Relaxed crystal structures

CsHgF3 (Pm-3m), relaxed in r2SCAN:
{"group": "Pm-3m", "cell": {"a": 4.586}, "sites": [["Cs", "1a", 0, 0, 0], ["Hg", "1b", 0.5, 0.5, 0.5], ["F", "3c", 0, 0.5, 0.5]]}

CsPbF3 (Pm-3m), relaxed in r2SCAN:
{"group": "Pm-3m", "cell": {"a": 4.834}, "sites": [["Cs", "1a", 0, 0, 0], ["Pb", "1b", 0.5, 0.5, 0.5], ["F", "3c", 0, 0.5, 0.5]]}

CsYF3 (Pm-3m), relaxed in r2SCAN:
{"group": "Pm-3m", "cell": {"a": 4.611}, "sites": [["Cs", "1a", 0, 0, 0], ["Y", "1b", 0.5, 0.5, 0.5], ["F", "3c", 0, 0.5, 0.5]]}

CsYF3 (Pm-3m), no spin, relaxed in r2SCAN:
{"group": "Pm-3m", "cell": {"a": 4.603}, "sites": [["Cs", "1a", 0, 0, 0], ["Y", "1b", 0.5, 0.5, 0.5], ["F", "3c", 0, 0.5, 0.5]]}

CsNbF3 (Pm-3m), relaxed in r2SCAN:
{"group": "Pm-3m", "cell": {"a": 4.446}, "sites": [["Cs", "1a", 0, 0, 0], ["Nb", "1b", 0.5, 0.5, 0.5], ["F", "3c", 0, 0.5, 0.5]]}

HfNbF3 (Pmmm), relaxed in r2SCAN:
{"group": "Pmmm", "cell": {"a": 4.154, "b": 4.072, "c": 6.017}, "sites": [["Hf", "1a", 0, 0, 0], ["Nb", "1c", 0, 0, 0.5], ["F", "1b", 0.5, 0, 0], ["F", "1e", 0, 0.5, 0], ["F", "1d", 0.5, 0, 0.5]]}

HfWF3 (Pmmm), relaxed in r2SCAN:
{"group": "Pmmm", "cell": {"a": 4.109, "b": 4.115, "c": 5.657}, "sites": [["Hf", "1a", 0, 0, 0], ["W", "1c", 0, 0, 0.5], ["F", "1b", 0.5, 0, 0], ["F", "1e", 0, 0.5, 0], ["F", "1d", 0.5, 0, 0.5]]}
